Relaxed structures from a DFT study of an As dangling bond (backed by three Ga) near the interface of HfO2 on GaAs(110)

They can include metastable forms and reference structures, such as a clean host or a free molecule. Learned potentials proposed many of the starting structures, and made any amorphous part.

A reaction's end (As48Ga48H5Hf39O78, net moment 1 μB), relaxed in r2SCAN:
218
Lattice="11.3358 0 0 0 12.0234 0 -0.0142 0.5917 27.5038" pbc="T T T"
Ga 8.258 2.434 0.129
As 7.135 8.334 0.177
As 1.263 0.115 0.292
As 6.898 4.453 0.292
As 7.398 0.175 0.439
As 1.28 4.058 0.443
Ga 2.793 2.095 0.46
Ga 8.737 10.081 0.543
Ga 8.449 6.336 0.597
Ga 2.666 10.153 0.575
As 1.304 8.08 0.723
Ga 2.627 6.017 0.816
As 9.827 2.182 2.235
Ga 5.843 8.25 2.285
Ga 0.036 0.228 2.389
Ga 5.776 0.193 2.361
As 4.284 2.153 2.429
Ga 5.66 4.203 2.416
As 4.334 10.202 2.366
Ga 11.29 4.131 2.471
As 9.919 6.166 2.533
As 4.353 6.252 2.48
As 10.002 10.242 2.6
Ga 11.28 8.177 2.715
Ga 8.513 2.175 4.335
As 1.446 0.213 4.42
As 7.104 0.173 4.426
As 1.469 4.183 4.408
As 7.084 4.165 4.422
As 7.095 8.201 4.421
Ga 2.891 10.235 4.397
Ga 2.907 2.18 4.456
Ga 2.896 6.204 4.473
Ga 8.478 6.179 4.494
Ga 8.505 10.198 4.52
As 1.49 8.209 4.568
As 9.946 2.192 6.348
Ga 0.032 0.191 6.448
Ga 5.685 0.182 6.418
Ga 0.039 4.195 6.399
Ga 5.693 4.177 6.448
Ga 5.687 8.213 6.429
As 4.261 10.213 6.433
As 4.274 2.18 6.481
As 4.294 6.192 6.484
As 9.939 6.191 6.46
Ga 0.027 8.196 6.535
As 9.956 10.204 6.497
Ga 8.525 2.192 8.363
As 1.465 4.199 8.387
As 7.099 8.211 8.445
Ga 2.841 10.216 8.449
As 7.126 12.194 8.391
As 1.417 0.186 8.488
Ga 2.848 2.175 8.478
As 7.1 4.186 8.452
Ga 2.878 6.2 8.496
Ga 8.516 6.197 8.457
As 1.454 8.189 8.518
Ga 8.55 10.193 8.507
As 9.984 2.21 10.339
Ga 0.068 4.209 10.37
Ga 5.637 4.183 10.443
Ga 5.657 8.241 10.438
Ga 5.68 12.198 10.361
As 4.244 2.162 10.489
As 4.271 6.214 10.522
As 9.934 6.181 10.452
Ga 0.058 8.149 10.537
As 4.208 10.223 10.47
As 10.001 10.166 10.514
Ga 0.028 12.213 10.543
As 7.282 12.192 12.222
Ga 8.502 2.284 12.256
As 1.526 4.178 12.334
As 7.035 4.198 12.439
Ga 8.389 6.22 12.359
As 7.029 8.236 12.445
Ga 8.573 10.128 12.501
Ga 2.744 10.214 12.497
Ga 2.911 2.139 12.588
As 1.46 8.12 12.574
As 1.371 12.236 12.64
Ga 2.977 6.15 12.652
Ga 5.671 12.113 13.941
As 10.021 2.339 14.205
Ga 11.324 4.499 14.151
As 9.671 6.244 14.41
Ga 11.18 8.197 14.42
As 4.16 10.233 14.413
Ga 5.694 4.168 14.523
Ga 5.655 8.251 14.503
As 4.339 2.074 14.574
Ga 11.125 12.227 14.627
As 9.794 10.193 14.682
As 4.302 6.191 14.752
H 8.966 2.397 15.29
O 1.162 5.058 15.428
O 6.489 11.69 15.598
H 6.613 8.479 15.713
O 7.023 4.135 15.953
O 0.405 8.022 16.319
O 0.079 0.722 16.513
Hf 4.371 11.936 16.623
Hf 8.329 5.625 16.733
Hf 1.562 6.259 16.829
O 8.661 7.902 17.211
O 9.072 3.833 17.301
Hf 10.241 9.073 17.332
O 6.528 6.314 17.427
Hf 7.241 11.627 17.384
O 3.079 1.196 17.471
O 5.853 1.207 17.47
O 2.732 10.758 17.479
Hf 10.387 2.338 17.645
Hf 6.926 2.877 17.614
O 3.237 7.495 17.631
O 8.525 1.326 17.675
O 2.89 4.926 17.708
O 5.377 10.522 17.78
O 8.986 10.672 17.814
O 5.094 3.793 17.855
O 0.231 5.536 18.048
Hf 4.639 5.952 18.011
Hf 1.292 12.194 18.058
O 1.077 2.47 18.203
Hf 3.206 3.029 18.379
Hf 3.704 9.3 18.476
O 8.712 5.958 18.744
O 0.07 10.423 18.679
Hf 7.423 7.581 18.928
O 10.803 0.939 19.133
O 10.624 7.942 19.054
O 5.284 7.779 19.236
O 7.254 11.802 19.489
Hf 10.543 5.935 19.642
Hf 9.325 11.693 19.616
O 7.168 3.229 19.653
O 10.415 3.464 19.675
O 2.152 9.068 19.858
O 7.708 9.29 19.875
O 1.926 0.674 19.984
O 4.341 2.153 20.031
O 2.249 3.754 20.049
O 4.93 5.248 19.978
O 4.205 10.357 20.218
Hf 0.718 2.412 20.44
Hf 0.164 9.153 20.373
Hf 6.278 10.477 20.636
O 7.258 6.838 20.831
Hf 8.78 3.391 20.939
Hf 5.534 3.463 20.948
O 8.926 1.249 20.989
O 0.672 6.397 21.035
O 10.135 10.599 21.096
Hf 3.486 0.598 21.234
O 9.411 5.283 21.233
Hf 5.266 6.808 21.271
O 3.292 7.07 21.456
Hf 2.26 5.168 21.554
O 5.424 12.11 21.584
O 10.037 8.034 21.689
Hf 3.125 9.168 21.741
O 5.297 8.834 21.901
O 0.149 1.281 22.089
O 0.876 3.702 22.109
O 7.221 4.339 22.117
O 4.108 4.284 22.226
O 1.139 8.92 22.23
O 7.53 10.85 22.334
O 2.871 1.885 22.558
Hf 8.18 6.264 22.583
O 3.047 11.071 22.554
O 5.936 2.32 22.689
Hf 9.195 9.57 22.751
Hf 9.658 0.89 22.885
O 9.317 2.986 22.871
Hf 0.205 7.249 23.064
O 5.894 6.499 23.179
O 1.775 5.88 23.378
O 7.745 8.265 23.369
Hf 6.251 12.274 23.377
O 9.994 6.054 23.619
Hf 0.933 2.417 23.745
O 10.024 11.136 23.815
Hf 4.212 3.038 23.934
Hf 5.809 8.661 23.944
O 3.521 8.862 23.93
Hf 7.584 3.185 24.007
O 7.89 1.135 24.071
O 10.272 8.599 24.181
O 5.536 10.62 24.31
O 4.572 0.952 24.436
O 7.81 5.316 24.487
Hf 3.405 11.354 24.55
O 10.713 1.438 24.624
O 1.726 12.439 24.661
O 2.422 3.199 24.833
O 3.996 5.032 24.76
O 0.176 4.215 24.896
O 5.904 3.512 25.017
Hf 5.798 5.678 25.187
O 0.901 7.27 25.161
Hf 2.026 5.238 25.288
O 0.994 9.865 25.32
Hf 9.814 5.098 25.379
Hf 11.32 11.653 25.401
O 5.518 7.591 25.538
Hf 2.588 8.511 25.673
O 8.815 3.373 25.801
Hf 10.76 8.554 26.085
O 3.418 10.287 26.318
O 3.086 6.722 26.437
O 9.766 6.779 26.561
O 10.067 10.412 26.624
H 3.842 2.756 26.817
H 4.52 0.813 26.929
H 4.791 12.159 27.086

A reaction's end (As48Ga48H5Hf39O78, net moment 1 μB), relaxed in r2SCAN:
218
Lattice="11.3358 0 0 0 12.0234 0 -0.0142 0.5917 27.5038" pbc="T T T"
Ga 8.608 2.586 0.106
As 1.24 0.112 0.316
As 6.884 4.401 0.259
As 7.412 0.326 0.387
Ga 2.829 2.05 0.436
As 1.332 4.043 0.443
Ga 8.785 10.282 0.525
Ga 8.505 6.173 0.597
As 7.329 8.335 0.649
Ga 2.652 10.161 0.567
As 1.302 8.079 0.717
Ga 2.648 6.024 0.8
Ga 5.792 0.221 2.365
As 9.878 2.149 2.371
As 4.286 2.158 2.434
Ga 5.697 4.185 2.413
As 4.312 10.246 2.375
Ga 0.072 0.222 2.459
Ga 0.005 4.08 2.491
As 9.954 6.126 2.547
As 4.342 6.216 2.512
Ga 5.712 8.252 2.521
As 10.009 10.239 2.604
Ga 11.282 8.169 2.71
As 7.115 0.181 4.429
Ga 8.56 2.168 4.424
As 7.1 4.146 4.438
As 1.488 4.176 4.44
Ga 2.893 10.237 4.435
As 1.473 0.209 4.473
Ga 2.928 2.179 4.479
Ga 2.891 6.196 4.509
Ga 8.495 6.153 4.505
As 7.122 8.196 4.509
Ga 8.517 10.213 4.534
As 1.49 8.206 4.571
Ga 5.698 0.174 6.425
As 9.959 2.192 6.435
Ga 0.05 4.19 6.427
Ga 0.042 0.193 6.487
As 4.293 2.175 6.499
Ga 5.704 4.176 6.462
As 4.303 6.188 6.51
As 9.95 6.187 6.473
Ga 0.034 8.196 6.544
Ga 5.698 8.204 6.499
As 4.277 10.202 6.457
As 9.965 10.206 6.511
Ga 8.531 2.189 8.422
As 1.477 4.197 8.407
As 7.133 12.19 8.403
As 1.43 0.182 8.516
Ga 2.859 2.172 8.492
As 7.106 4.184 8.468
Ga 2.886 6.198 8.52
Ga 8.525 6.19 8.473
As 1.46 8.186 8.527
As 7.116 8.207 8.492
Ga 2.85 10.211 8.468
Ga 8.559 10.193 8.522
As 9.992 2.207 10.385
Ga 0.075 4.205 10.386
Ga 5.685 12.195 10.368
As 4.253 2.16 10.499
Ga 5.64 4.184 10.453
As 4.275 6.214 10.544
As 9.943 6.177 10.464
Ga 0.063 8.146 10.544
Ga 5.662 8.238 10.471
As 4.215 10.219 10.486
As 10.009 10.165 10.525
Ga 0.036 12.21 10.564
As 7.283 12.191 12.231
Ga 8.501 2.283 12.289
As 1.535 4.175 12.343
As 7.039 4.199 12.444
Ga 8.394 6.219 12.367
As 7.037 8.235 12.469
Ga 8.575 10.129 12.507
Ga 2.745 10.205 12.504
Ga 2.916 2.136 12.594
As 1.462 8.115 12.579
Ga 2.979 6.148 12.671
As 1.381 12.23 12.65
Ga 5.661 12.106 13.938
As 10.032 2.338 14.225
Ga -0.005 4.5 14.153
As 9.677 6.24 14.413
Ga 11.177 8.199 14.417
As 4.156 10.225 14.419
Ga 5.694 4.168 14.52
Ga 5.66 8.254 14.522
As 4.341 2.074 14.575
Ga 11.132 12.219 14.624
As 9.793 10.192 14.679
As 4.313 6.19 14.765
H 8.994 2.385 15.327
O 1.179 5.07 15.412
O 6.477 11.68 15.592
H 6.606 8.49 15.741
O 7.025 4.133 15.939
O 0.4 8.031 16.313
O 0.078 0.711 16.504
Hf 4.364 11.933 16.622
Hf 8.327 5.623 16.73
Hf 1.55 6.267 16.825
O 8.659 7.889 17.202
O 9.059 3.83 17.303
Hf 10.232 9.069 17.327
O 6.524 6.305 17.416
Hf 7.237 11.627 17.373
O 3.07 1.194 17.463
O 5.842 1.202 17.461
O 2.72 10.755 17.471
Hf 10.38 2.336 17.621
Hf 6.91 2.875 17.595
O 3.22 7.498 17.616
O 8.517 1.324 17.65
O 2.871 4.933 17.707
O 5.075 3.792 17.826
O 5.368 10.523 17.788
O 8.981 10.67 17.792
O 0.204 5.537 18.022
Hf 4.625 5.954 17.985
Hf 1.286 12.193 18.052
O 1.069 2.474 18.186
Hf 3.189 3.033 18.365
Hf 3.689 9.299 18.468
O 8.7 5.953 18.745
O 0.052 10.426 18.681
Hf 7.409 7.577 18.918
O 10.616 7.94 19.047
O 10.796 0.944 19.113
O 5.27 7.78 19.213
O 7.254 11.804 19.472
O 7.138 3.221 19.627
Hf 10.535 5.933 19.632
Hf 9.326 11.688 19.595
O 10.412 3.476 19.657
O 7.7 9.292 19.846
O 2.136 9.063 19.85
O 1.912 0.679 19.978
O 4.315 2.153 20.014
O 2.233 3.761 20.039
O 4.908 5.249 19.953
O 4.174 10.368 20.206
Hf 0.704 2.419 20.427
Hf 0.153 9.148 20.371
Hf 6.26 10.476 20.6
O 7.24 6.846 20.821
O 8.926 1.251 20.945
Hf 8.763 3.402 20.891
Hf 5.509 3.466 20.929
O 0.657 6.404 21.027
O 10.127 10.604 21.089
Hf 3.474 0.599 21.224
O 9.404 5.289 21.224
Hf 5.248 6.802 21.253
O 3.275 7.075 21.44
Hf 2.248 5.175 21.546
O 5.412 12.107 21.554
O 10.023 8.036 21.684
Hf 3.111 9.169 21.73
O 5.28 8.836 21.86
O 0.154 1.284 22.076
O 0.873 3.704 22.103
O 7.194 4.354 22.071
O 4.091 4.299 22.215
O 1.129 8.924 22.229
O 7.511 10.842 22.302
O 2.874 1.877 22.569
Hf 8.181 6.277 22.573
O 3.052 11.07 22.561
O 5.883 2.317 22.656
Hf 9.183 9.583 22.734
Hf 9.651 0.904 22.845
O 9.3 2.984 22.799
Hf 0.184 7.245 23.063
O 5.841 6.525 23.171
O 7.738 8.273 23.338
Hf 6.237 12.27 23.346
O 1.759 5.888 23.373
O 9.984 6.058 23.631
Hf 0.931 2.427 23.739
O 10.006 11.15 23.801
Hf 4.205 3.055 23.931
Hf 7.557 3.201 23.934
Hf 5.797 8.657 23.899
O 3.529 8.836 23.933
O 7.873 1.136 24
O 10.26 8.616 24.173
O 5.543 10.616 24.297
O 4.588 0.959 24.476
O 7.77 5.35 24.452
Hf 3.402 11.389 24.549
O 10.703 1.449 24.598
O 1.714 12.456 24.666
O 2.418 3.213 24.836
O 3.987 5.053 24.761
O 0.174 4.217 24.894
O 5.894 3.535 24.984
Hf 5.803 5.693 25.188
O 0.891 7.287 25.166
Hf 2.023 5.253 25.284
O 0.978 9.89 25.321
Hf 9.787 5.039 25.39
Hf 11.299 11.672 25.381
O 8.783 3.321 25.576
O 5.676 7.639 25.556
Hf 2.565 8.545 25.664
Hf 10.74 8.556 26.071
O 3.431 10.325 26.314
O 3.114 6.769 26.42
O 9.704 6.822 26.539
O 10.02 10.424 26.605
H 6.471 0.642 26.725
H 3.89 2.597 26.807
H 6.432 8.942 26.942

A reaction's end (As48Ga48H3Hf39O78, net moment 1 μB), relaxed in r2SCAN:
216
Lattice="11.3358 0 0 0 12.0234 0 -0.0142 0.5917 27.5038" pbc="T T T"
Ga 8.209 2.263 0.107
As 1.237 0.107 0.301
As 6.902 4.358 0.296
Ga 2.823 2.046 0.434
As 1.317 4.041 0.423
Ga 8.641 10.341 0.429
As 7.286 8.277 0.523
Ga 8.488 6.171 0.616
Ga 2.649 10.159 0.578
As 1.285 8.081 0.719
Ga 2.621 6.028 0.796
Ga 5.835 0.179 2.189
As 9.804 2.168 2.193
Ga 11.322 0.21 2.385
As 4.287 2.112 2.413
Ga 11.3 4.076 2.448
Ga 5.651 4.166 2.412
Ga 5.703 8.225 2.41
As 4.306 10.231 2.364
As 4.312 6.2 2.497
As 9.918 10.218 2.528
As 9.94 6.131 2.558
Ga 11.24 8.188 2.692
As 7.068 0.163 4.343
Ga 8.505 2.15 4.303
As 1.411 0.192 4.412
Ga 2.899 2.147 4.434
As 1.452 4.149 4.402
As 7.068 4.139 4.42
Ga 2.863 10.229 4.395
Ga 8.459 6.148 4.496
Ga 2.848 6.181 4.479
As 1.456 8.202 4.549
As 7.089 8.186 4.452
Ga 8.479 10.208 4.493
As 9.919 2.175 6.336
Ga 0.01 0.18 6.446
Ga 5.679 0.168 6.367
Ga 0.018 4.169 6.393
Ga 5.67 4.161 6.442
Ga 5.661 8.197 6.448
As 4.243 10.202 6.424
As 4.257 2.159 6.467
As 4.267 6.176 6.479
As 9.925 6.175 6.459
Ga 0.006 8.187 6.525
As 9.933 10.192 6.477
Ga 8.507 2.179 8.353
As 1.448 4.184 8.381
As 7.079 4.174 8.447
Ga 2.827 10.208 8.444
As 7.105 12.182 8.362
Ga 2.835 2.16 8.469
Ga 2.858 6.187 8.493
Ga 8.499 6.183 8.457
As 1.437 8.18 8.509
As 7.084 8.199 8.452
Ga 8.533 10.184 8.493
As 1.399 12.199 8.484
As 9.966 2.202 10.334
Ga 5.667 12.189 10.342
Ga 0.055 4.198 10.369
Ga 5.624 4.175 10.443
Ga 5.64 8.234 10.444
As 4.231 2.153 10.483
As 4.255 6.206 10.518
As 9.922 6.173 10.451
Ga 0.045 8.143 10.531
As 4.193 10.216 10.466
As 9.986 10.159 10.505
Ga 0.014 12.206 10.541
As 7.269 12.187 12.21
Ga 8.49 2.279 12.254
As 1.513 4.173 12.335
As 7.022 4.194 12.442
Ga 8.379 6.215 12.361
As 7.018 8.232 12.448
Ga 8.563 10.125 12.497
Ga 2.735 10.212 12.498
Ga 2.902 2.134 12.586
Ga 2.964 6.147 12.649
As 1.449 8.118 12.57
As 1.358 12.233 12.64
Ga 5.669 12.111 13.94
As 10.009 2.339 14.208
Ga 11.316 4.5 14.156
As 9.662 6.245 14.413
Ga 11.173 8.198 14.421
As 4.153 10.235 14.415
Ga 5.687 4.17 14.532
Ga 5.643 8.25 14.506
As 4.335 2.071 14.573
Ga 11.119 12.23 14.633
As 9.786 10.195 14.683
As 4.287 6.192 14.752
H 8.954 2.395 15.292
O 1.153 5.056 15.435
O 6.492 11.695 15.599
H 6.604 8.473 15.716
O 7.02 4.143 15.963
O 0.405 8.025 16.317
O 0.085 0.732 16.518
Hf 4.372 11.942 16.623
Hf 8.327 5.633 16.744
Hf 1.571 6.264 16.827
O 8.664 7.912 17.225
O 9.07 3.838 17.31
Hf 10.247 9.08 17.337
O 6.53 6.32 17.443
Hf 7.238 11.63 17.388
O 3.088 1.205 17.478
O 5.859 1.214 17.471
O 2.741 10.767 17.488
Hf 10.395 2.348 17.65
Hf 6.929 2.884 17.626
O 3.243 7.506 17.643
O 8.534 1.33 17.696
O 2.897 4.933 17.714
O 5.381 10.526 17.777
O 8.986 10.676 17.82
O 5.1 3.802 17.869
Hf 4.642 5.962 18.033
O 0.242 5.55 18.054
Hf 1.3 12.205 18.066
O 1.086 2.483 18.209
Hf 3.216 3.036 18.389
Hf 3.716 9.312 18.488
O 0.081 10.433 18.677
O 8.72 5.969 18.754
Hf 7.427 7.591 18.945
O 10.815 0.951 19.138
O 10.64 7.957 19.059
O 5.287 7.786 19.249
O 7.252 11.807 19.496
Hf 10.555 5.951 19.648
Hf 9.326 11.713 19.611
O 7.165 3.241 19.665
O 10.425 3.48 19.681
O 2.167 9.088 19.875
O 7.711 9.295 19.902
O 1.938 0.688 19.993
O 4.352 2.156 20.049
O 4.924 5.254 19.997
O 2.264 3.762 20.058
O 4.216 10.384 20.231
Hf 0.727 2.425 20.443
Hf 0.177 9.171 20.379
Hf 6.289 10.493 20.667
O 7.257 6.838 20.843
Hf 8.785 3.413 20.938
O 8.936 1.269 20.98
Hf 5.537 3.47 20.973
O 0.682 6.401 21.045
O 10.144 10.618 21.09
Hf 3.5 0.6 21.25
O 9.419 5.303 21.239
Hf 5.271 6.815 21.294
O 3.297 7.082 21.459
Hf 2.276 5.178 21.562
O 5.434 12.121 21.627
O 10.058 8.051 21.688
Hf 3.14 9.177 21.756
O 5.306 8.843 21.903
O 0.168 1.295 22.091
O 0.899 3.711 22.118
O 7.224 4.359 22.127
O 1.153 8.932 22.245
O 4.118 4.298 22.254
O 7.55 10.876 22.351
O 2.902 1.88 22.59
Hf 8.193 6.276 22.594
O 3.068 11.07 22.587
O 5.942 2.333 22.717
Hf 9.205 9.587 22.743
Hf 9.671 0.906 22.872
O 9.329 3.006 22.861
Hf 0.212 7.258 23.07
O 5.871 6.526 23.217
O 7.752 8.281 23.343
O 1.791 5.901 23.385
Hf 6.268 12.287 23.42
O 10.005 6.06 23.626
Hf 0.952 2.431 23.753
O 10.04 11.152 23.802
Hf 4.237 3.061 23.971
Hf 7.604 3.198 24.016
Hf 5.821 8.66 23.961
O 3.557 8.811 23.961
O 7.921 1.152 24.061
O 10.262 8.607 24.185
O 5.545 10.62 24.316
O 4.6 0.978 24.503
O 7.823 5.337 24.495
O 10.718 1.46 24.619
Hf 3.424 11.408 24.573
O 1.725 12.458 24.676
O 2.436 3.23 24.84
O 4.021 5.06 24.805
O 0.194 4.227 24.892
O 5.931 3.545 25.03
Hf 5.833 5.7 25.229
O 0.89 7.284 25.174
Hf 2.044 5.266 25.292
O 0.96 9.883 25.334
Hf 9.829 5.09 25.387
Hf 11.307 11.681 25.402
O 5.771 7.642 25.624
Hf 2.552 8.553 25.674
O 8.823 3.377 25.793
Hf 10.729 8.58 26.091
O 3.416 10.331 26.32
O 3.127 6.786 26.428
O 9.752 6.782 26.574
O 10.005 10.438 26.594
H 3.87 2.609 26.791
As 7.016 0.711 27.486

A reaction's end (As48Ga48H5Hf39O78, net moment 1 μB), relaxed in HSE06:
218
Lattice="11.3358 0 0 0 12.0234 0 -0.0142 0.5917 27.5038" pbc="T T T"
Ga 8.26 2.439 0.126
As 7.128 8.331 0.173
As 1.262 0.111 0.292
As 6.895 4.452 0.291
As 1.285 4.055 0.445
As 7.413 0.174 0.471
Ga 2.791 2.088 0.458
Ga 8.746 10.065 0.541
Ga 8.449 6.334 0.594
Ga 2.668 10.153 0.57
As 1.304 8.077 0.724
Ga 2.632 6.014 0.812
As 9.822 2.18 2.225
Ga 5.847 8.249 2.286
Ga 0.033 0.227 2.387
Ga 5.765 0.191 2.375
As 4.281 2.152 2.429
Ga 5.658 4.202 2.415
As 4.331 10.198 2.368
Ga 11.287 4.129 2.469
As 9.919 6.164 2.53
As 4.354 6.254 2.481
As 10.002 10.239 2.6
Ga 11.279 8.175 2.721
Ga 8.513 2.174 4.331
As 1.443 0.212 4.418
As 7.104 0.172 4.428
As 1.468 4.182 4.405
As 7.083 4.163 4.42
As 7.095 8.199 4.421
Ga 2.889 10.235 4.397
Ga 2.904 2.179 4.457
Ga 2.897 6.202 4.472
Ga 8.477 6.177 4.493
Ga 8.504 10.197 4.521
As 1.493 8.207 4.57
As 9.945 2.191 6.345
Ga 0.031 0.19 6.447
Ga 5.685 0.18 6.421
Ga 0.038 4.194 6.398
Ga 5.693 4.175 6.449
Ga 5.686 8.212 6.429
As 4.26 10.212 6.432
As 4.274 2.179 6.481
As 4.294 6.189 6.484
As 9.939 6.189 6.458
Ga 0.027 8.194 6.535
As 9.956 10.203 6.497
Ga 8.527 2.19 8.361
As 1.466 4.198 8.385
As 7.099 8.211 8.444
Ga 2.841 10.216 8.449
As 7.127 12.192 8.392
As 1.415 0.186 8.488
Ga 2.848 2.173 8.479
As 7.1 4.184 8.453
Ga 2.879 6.198 8.495
Ga 8.515 6.196 8.456
As 1.455 8.187 8.518
Ga 8.551 10.191 8.508
As 9.986 2.21 10.337
Ga 0.07 4.209 10.369
Ga 5.636 4.182 10.443
Ga 5.656 8.242 10.436
Ga 5.681 12.196 10.361
As 4.245 2.16 10.49
As 4.272 6.215 10.521
As 9.935 6.18 10.451
Ga 0.061 8.146 10.536
As 4.206 10.224 10.471
As 10.004 10.164 10.514
Ga 0.028 12.212 10.544
As 7.292 12.19 12.216
Ga 8.502 2.286 12.252
As 1.531 4.178 12.331
As 7.033 4.199 12.442
Ga 8.389 6.22 12.356
As 7.028 8.236 12.443
Ga 8.578 10.123 12.501
Ga 2.743 10.214 12.498
Ga 2.911 2.136 12.588
Ga 2.98 6.15 12.649
As 1.462 8.118 12.573
As 1.369 12.236 12.643
Ga 5.683 12.106 13.937
As 10.024 2.348 14.199
Ga -0.003 4.506 14.151
As 9.675 6.248 14.405
Ga 11.187 8.2 14.423
As 4.166 10.236 14.41
Ga 5.695 4.165 14.529
Ga 5.654 8.25 14.501
As 4.35 2.065 14.565
Ga 11.127 12.236 14.629
As 9.8 10.197 14.68
As 4.301 6.189 14.75
H 8.978 2.411 15.291
O 1.155 5.06 15.438
O 6.473 11.69 15.608
H 6.622 8.468 15.712
O 7.017 4.134 15.963
O 0.404 8.027 16.318
O 0.079 0.737 16.512
Hf 4.37 11.945 16.62
Hf 8.326 5.622 16.732
Hf 1.569 6.265 16.829
O 8.659 7.898 17.21
O 9.061 3.826 17.304
Hf 10.235 9.072 17.332
O 6.531 6.31 17.435
Hf 7.232 11.622 17.39
O 3.076 1.208 17.465
O 5.856 1.205 17.474
O 2.735 10.772 17.482
Hf 10.384 2.338 17.647
Hf 6.924 2.874 17.623
O 3.241 7.497 17.634
O 8.526 1.322 17.687
O 2.897 4.929 17.704
O 5.369 10.527 17.777
O 8.978 10.667 17.814
O 5.095 3.794 17.87
Hf 4.64 5.951 18.014
O 0.246 5.557 18.061
Hf 1.295 12.21 18.057
O 1.076 2.471 18.207
Hf 3.203 3.035 18.382
Hf 3.7 9.308 18.474
O 8.719 5.958 18.736
O 0.058 10.431 18.677
Hf 7.425 7.574 18.924
O 10.809 0.945 19.13
O 10.623 7.951 19.058
O 5.282 7.767 19.234
O 7.26 11.793 19.491
Hf 10.544 5.942 19.645
Hf 9.329 11.702 19.607
O 7.165 3.225 19.661
O 10.414 3.465 19.675
O 2.15 9.084 19.86
O 7.685 9.281 19.87
O 1.931 0.687 19.983
O 4.335 2.159 20.038
O 2.244 3.761 20.047
O 4.92 5.249 19.986
O 4.212 10.346 20.215
Hf 0.717 2.417 20.436
Hf 0.161 9.165 20.373
Hf 6.278 10.475 20.641
O 7.254 6.83 20.827
Hf 8.778 3.392 20.937
O 8.934 1.251 20.988
Hf 5.528 3.467 20.953
O 0.669 6.385 21.043
O 10.124 10.601 21.09
Hf 3.487 0.604 21.237
O 9.402 5.285 21.228
Hf 5.266 6.819 21.261
O 3.294 7.072 21.457
Hf 2.264 5.165 21.561
O 5.421 12.111 21.583
O 10.048 8.046 21.684
Hf 3.122 9.169 21.741
O 5.29 8.835 21.904
O 0.149 1.289 22.087
O 0.891 3.694 22.112
O 7.218 4.331 22.116
O 4.105 4.273 22.233
O 1.139 8.918 22.223
O 7.523 10.845 22.336
O 3.048 11.073 22.544
O 2.874 1.879 22.572
Hf 8.171 6.26 22.582
O 5.931 2.32 22.696
Hf 9.195 9.572 22.749
Hf 9.661 0.897 22.886
O 9.308 2.985 22.868
Hf 0.201 7.248 23.057
O 5.897 6.503 23.171
O 1.773 5.886 23.378
O 7.746 8.265 23.361
Hf 6.25 12.273 23.374
O 9.983 6.062 23.618
Hf 0.946 2.405 23.742
O 10.019 11.14 23.81
Hf 4.212 3.032 23.942
Hf 5.81 8.66 23.94
O 3.518 8.889 23.941
Hf 7.58 3.183 24.006
O 7.889 1.135 24.064
O 10.271 8.602 24.175
O 5.539 10.62 24.306
O 4.576 0.943 24.437
O 7.807 5.309 24.481
Hf 3.412 11.342 24.543
O 10.722 1.433 24.618
O 1.726 12.422 24.661
O 2.42 3.202 24.834
O 3.994 5.027 24.763
O 0.176 4.224 24.898
O 5.904 3.515 25.016
Hf 5.795 5.675 25.179
O 0.897 7.273 25.158
Hf 2.022 5.237 25.284
O 0.986 9.859 25.328
Hf 9.812 5.099 25.372
Hf 11.32 11.648 25.398
O 5.53 7.588 25.528
Hf 2.577 8.515 25.679
O 8.813 3.378 25.803
Hf 10.758 8.549 26.077
O 3.413 10.291 26.316
O 3.08 6.724 26.431
O 9.761 6.776 26.557
O 10.064 10.407 26.617
H 3.849 2.745 26.816
H 4.548 0.83 26.947
H 4.821 12.178 27.118
